Relaxed point defects in CuHg2BSe4 (I-4)

Each is one defect in a periodic cell, named by the atoms that it adds and removes. Nearby atoms may have rearranged, and its site needn't be the most stable one. Unless it was free, the lattice is the bulk crystal's, which may come from another functional.

One interstitial Cd atom (B6CdCu6Hg12Se24, charge +2), loosely relaxed in r2SCAN:
49
Lattice="2.8876 -8.6629 -5.3832 2.8876 8.6629 -5.3832 8.6629 -2.8876 5.3832" pbc="T T T"
Hg 5.668 -3.044 -8.183
B 8.616 -0.162 -8.064
Hg 5.788 2.833 -8.071
Se 4.001 -1.35 -6.873
Se 7.596 1.182 -6.863
Se 3.995 4.441 -6.869
Se 9.71 -1.389 -6.829
Hg 5.751 -5.666 -5.546
Cu 3.039 -3.048 -5.48
Hg 5.727 -0.065 -5.35
Hg 11.547 -0.139 -5.411
Cu 8.671 2.763 -5.441
Cu 8.644 -2.947 -5.334
Cu 2.958 8.543 -5.331
Se 6.987 -7.794 -4.035
Se 12.926 -1.885 -3.976
Se 4.505 1.835 -3.972
Se 10.351 1.798 -4.026
Se 7.067 3.872 -3.996
Se 4.57 -3.973 -3.861
Se 10.277 -3.985 -3.931
Se 7.112 -1.812 -3.904
Se 4.475 7.419 -3.919
Cd 10.044 -6.654 -3.837
Hg 2.931 -0.003 -2.79
Hg 8.771 -0.011 -2.813
B 11.656 -2.93 -2.725
B 5.774 2.882 -2.689
B 5.789 -2.782 -2.64
Hg 7.405 -5.867 -2.504
Se 10.733 4.325 -1.74
Se 10.604 -1.597 -1.545
Se 4.737 -1.468 -1.454
Se 6.94 1.643 -1.465
Se 4.75 4.197 -1.488
Se 10.604 -7.565 -1.428
Se 1.18 1.45 -1.416
Se 6.762 -3.886 -1.171
Hg 8.76 3.452 -0.51
Hg 2.944 -2.906 -0.104
Hg 9.059 -2.961 0.015
Cu 6 -0.002 0.034
Cu 11.563 0 -0.029
Se 10.156 -4.861 1.379
Se 7.521 -1.227 1.425
Se 9.875 0.976 1.363
Hg 5.635 -2.826 2.41
B 8.791 -5.833 2.611
B 8.806 -0.172 2.754

One interstitial Cd atom (B6CdCu6Hg12Se24), loosely relaxed in r2SCAN:
49
Lattice="2.8876 -8.6629 -5.3832 2.8876 8.6629 -5.3832 8.6629 -2.8876 5.3832" pbc="T T T"
Se 7.297 -1.244 -9.245
Hg 5.628 -3.002 -8.208
B 8.603 -0.195 -8.01
Se 7.652 1.233 -6.859
Se 4.004 4.456 -6.895
Se 4.021 -1.259 -6.833
Se 9.652 -1.435 -6.746
Cu 2.979 -2.924 -5.468
Hg 5.828 0.021 -5.417
Cu 2.951 2.898 -5.402
Hg 5.766 5.715 -5.371
Hg 5.866 -5.867 -5.345
Cu 8.647 2.772 -5.344
Cu 2.963 8.594 -5.334
Cu 8.583 -3.066 -5.194
Se 10.555 -3.857 -3.992
Se 12.99 -1.748 -3.953
Se 4.523 1.825 -3.965
Se 10.345 1.817 -4.002
Se 6.936 -7.884 -3.922
Se 4.558 -3.893 -3.949
Se 7.039 -1.797 -3.852
Se 7.069 3.882 -3.924
Cd 9.721 -6.812 -3.794
Hg 7.91 -5.032 -3.158
Hg 3.021 -5.751 -2.839
Hg 2.891 0.011 -2.786
Hg 8.794 -0.03 -2.811
B 11.752 -2.812 -2.71
B 5.761 2.871 -2.656
B 5.683 -2.76 -2.588
Se 10.632 4.242 -1.586
Se 10.605 -1.581 -1.501
Se 6.874 1.538 -1.493
Se 4.695 4.162 -1.485
Se 10.641 -7.53 -1.41
Se 4.59 -1.479 -1.439
Se 1.178 1.479 -1.419
Se 6.566 -3.945 -1.17
Hg 8.781 3.045 -0.313
Hg 8.826 -3 -0.165
Hg 8.64 -8.742 -0.101
Cu 5.837 -0.084 0.035
Se 10.039 -4.78 1.362
Se 9.908 0.948 1.38
Se 7.474 -1.211 1.457
B 8.762 -5.797 2.645
Hg 5.69 -2.871 2.608
B 8.78 -0.158 2.758

One interstitial Cd atom (B6CdCu6Hg12Se24, charge +1, atomic moments summing to 0.7 μB), loosely relaxed in r2SCAN:
49
Lattice="2.8876 -8.6629 -5.3832 2.8876 8.6629 -5.3832 8.6629 -2.8876 5.3832" pbc="T T T"
Se 7.347 -1.171 -9.264
Hg 5.674 -2.943 -8.165
B 8.63 -0.114 -8.007
Se 7.632 1.264 -6.854
Se 3.991 4.458 -6.873
Se 3.999 -1.288 -6.834
Se 9.649 -1.383 -6.741
Cu 2.972 -2.945 -5.453
Hg 11.544 -0.079 -5.453
Hg 5.791 -5.807 -5.384
Hg 5.81 0.015 -5.429
Cu 2.937 2.869 -5.411
Hg 5.754 5.714 -5.358
Cu 8.659 2.778 -5.347
Cu 2.952 8.601 -5.336
Cu 8.572 -3.062 -5.208
Se 10.521 -3.933 -4.057
Se 4.521 1.819 -3.963
Se 10.346 1.813 -3.998
Se 6.993 -7.753 -3.915
Se 4.521 -3.915 -3.927
Se 7.031 -1.797 -3.865
Se 12.944 -1.799 -3.948
Se 7.079 3.885 -3.92
Cd 9.834 -6.829 -3.834
Hg 7.955 -5.023 -3.162
Hg 2.953 -5.773 -2.777
Hg 2.903 -0.002 -2.798
Hg 8.794 -0.04 -2.836
B 11.687 -2.865 -2.703
B 5.761 2.88 -2.66
Hg 8.545 5.807 -2.748
B 5.682 -2.772 -2.596
Se 10.638 4.263 -1.597
Se 10.573 -1.615 -1.498
Se 6.86 1.54 -1.485
Se 4.686 4.167 -1.482
Se 10.624 -7.52 -1.415
Se 4.603 -1.5 -1.427
Se 1.176 1.466 -1.427
Se 6.606 -3.986 -1.222
Hg 8.89 2.917 -0.381
Hg 8.811 -2.99 -0.111
Cu 5.832 -0.081 0.038
Se 10.042 -4.784 1.367
Se 9.951 0.955 1.415
Se 7.464 -1.203 1.462
B 8.762 -5.794 2.647
B 8.777 -0.156 2.77

One interstitial Cd atom (B6CdCu6Hg12Se24, charge +2), relaxed in HSE06:
49
Lattice="2.8876 -8.6629 -5.3832 2.8876 8.6629 -5.3832 8.6629 -2.8876 5.3832" pbc="T T T"
Hg 5.685 -3.031 -8.193
B 8.621 -0.159 -8.063
Hg 5.786 2.822 -8.071
Se 4.022 -1.342 -6.892
Se 7.586 1.17 -6.868
Se 4.009 4.447 -6.885
Se 9.726 -1.375 -6.84
Hg 5.748 -5.664 -5.546
Cu 3.045 -3.053 -5.488
Hg 5.728 -0.058 -5.371
Hg 11.546 -0.124 -5.416
Cu 8.664 2.763 -5.404
Cu 2.9 2.897 -5.396
Cu 8.637 -2.939 -5.333
Cu 2.969 8.554 -5.327
Se 6.969 -7.78 -4.032
Se 12.914 -1.864 -3.973
Se 4.528 1.818 -3.954
Se 10.363 1.775 -4
Se 7.058 3.898 -3.985
Se 4.584 -3.993 -3.85
Se 10.319 -3.986 -3.949
Se 7.087 -1.788 -3.894
Se 4.496 7.419 -3.909
Cd 10.063 -6.663 -3.819
Hg 2.943 -0.01 -2.774
Hg 8.771 -0.022 -2.808
B 11.665 -2.932 -2.732
B 5.776 2.886 -2.692
B 5.782 -2.787 -2.644
Hg 7.353 -5.848 -2.511
Se 10.721 4.312 -1.754
Se 10.59 -1.621 -1.554
Se 4.716 -1.502 -1.451
Se 6.957 1.668 -1.467
Se 4.728 4.186 -1.507
Se 10.594 -7.602 -1.441
Se 1.204 1.452 -1.428
Se 6.752 -3.869 -1.168
Hg 8.752 3.44 -0.509
Hg 2.918 -2.91 -0.101
Hg 9.043 -2.961 0.005
Cu 5.995 -0.009 0.014
Se 10.147 -4.847 1.381
Se 7.532 -1.226 1.429
Se 9.857 0.99 1.387
Hg 5.655 -2.819 2.42
B 8.795 -5.833 2.602
B 8.808 -0.19 2.752

One interstitial Cd atom (B6CdCu6Hg12Se24, charge +1, atomic moments summing to 0.7 μB), relaxed in HSE06:
49
Lattice="2.8876 -8.6629 -5.3832 2.8876 8.6629 -5.3832 8.6629 -2.8876 5.3832" pbc="T T T"
Se 7.365 -1.186 -9.25
Hg 5.696 -2.958 -8.149
B 8.634 -0.108 -8.018
Se 4.021 -1.279 -6.857
Se 7.612 1.246 -6.858
Se 4.002 4.469 -6.89
Se 9.681 -1.367 -6.771
Cu 2.971 -2.941 -5.458
Hg 5.806 -5.818 -5.387
Hg 5.802 0.016 -5.427
Cu 2.934 2.87 -5.413
Hg 5.742 5.716 -5.36
Cu 8.65 2.784 -5.336
Cu 2.95 8.602 -5.324
Cu 8.589 -3.028 -5.227
Se 10.516 -3.939 -4.048
Se 10.351 1.789 -3.982
Se 6.982 -7.73 -3.912
Se 4.546 -3.94 -3.92
Se 7.022 -1.786 -3.864
Se 12.922 -1.779 -3.948
Se 4.539 1.807 -3.943
Se 7.055 3.913 -3.904
Cd 9.84 -6.845 -3.825
Hg 7.961 -5.026 -3.107
Hg 2.954 -5.766 -2.767
Hg 8.797 -0.058 -2.837
Hg 2.898 0.002 -2.792
B 11.684 -2.873 -2.717
B 5.761 2.88 -2.651
B 5.681 -2.773 -2.61
Se 10.616 4.241 -1.612
Se 10.554 -1.636 -1.515
Se 6.878 1.554 -1.478
Se 4.677 4.15 -1.469
Se 10.626 -7.554 -1.428
Se 4.576 -1.528 -1.447
Se 1.192 1.473 -1.434
Se 6.608 -3.951 -1.22
Hg 8.87 2.929 -0.369
Hg 8.66 -8.725 -0.088
Hg 8.812 -2.969 -0.097
Cu 5.81 -0.105 0.024
Se 10.024 -4.769 1.367
Se 9.936 0.977 1.422
Se 7.483 -1.201 1.472
B 8.758 -5.797 2.636
Hg 5.674 -2.854 2.619
B 8.789 -0.165 2.761

One interstitial Cd atom (B6CdCu6Hg12Se24), relaxed in HSE06:
49
Lattice="2.8876 -8.6629 -5.3832 2.8876 8.6629 -5.3832 8.6629 -2.8876 5.3832" pbc="T T T"
Se 7.296 -1.276 -9.23
Hg 5.637 -3.029 -8.175
B 8.598 -0.21 -8.029
Se 4.045 -1.248 -6.852
Se 7.627 1.198 -6.874
Se 4.019 4.471 -6.914
Se 9.683 -1.428 -6.774
Cu 2.977 -2.925 -5.471
Hg 5.824 0.015 -5.408
Cu 2.949 2.909 -5.398
Hg 5.75 5.721 -5.372
Hg 5.887 -5.891 -5.344
Cu 8.647 2.758 -5.35
Cu 2.96 8.592 -5.329
Cu 8.604 -3.042 -5.211
Se 10.564 -3.854 -3.978
Se 10.357 1.787 -3.99
Se 6.916 -7.88 -3.922
Se 4.591 -3.913 -3.949
Se 12.987 -1.712 -3.949
Se 4.543 1.811 -3.947
Se 7.054 3.904 -3.919
Cd 9.71 -6.815 -3.776
Se 7.041 -1.785 -3.841
Hg 7.888 -5.024 -3.106
Hg 3.035 -5.737 -2.83
Hg 2.879 0.015 -2.79
Hg 8.795 -0.032 -2.798
B 11.762 -2.81 -2.725
B 5.764 2.874 -2.652
B 5.682 -2.758 -2.597
Se 10.606 4.225 -1.608
Se 10.59 -1.601 -1.513
Se 4.561 -1.502 -1.463
Se 6.906 1.569 -1.48
Se 4.68 4.137 -1.471
Se 10.638 -7.56 -1.428
Se 1.193 1.485 -1.429
Se 6.555 -3.9 -1.15
Hg 8.771 3.068 -0.275
Hg 8.828 -2.981 -0.163
Hg 8.648 -8.723 -0.121
Cu 5.82 -0.103 0.012
Se 10.018 -4.764 1.357
Se 9.883 0.968 1.39
Se 7.492 -1.205 1.456
B 8.756 -5.798 2.632
Hg 5.706 -2.871 2.594
B 8.782 -0.17 2.753
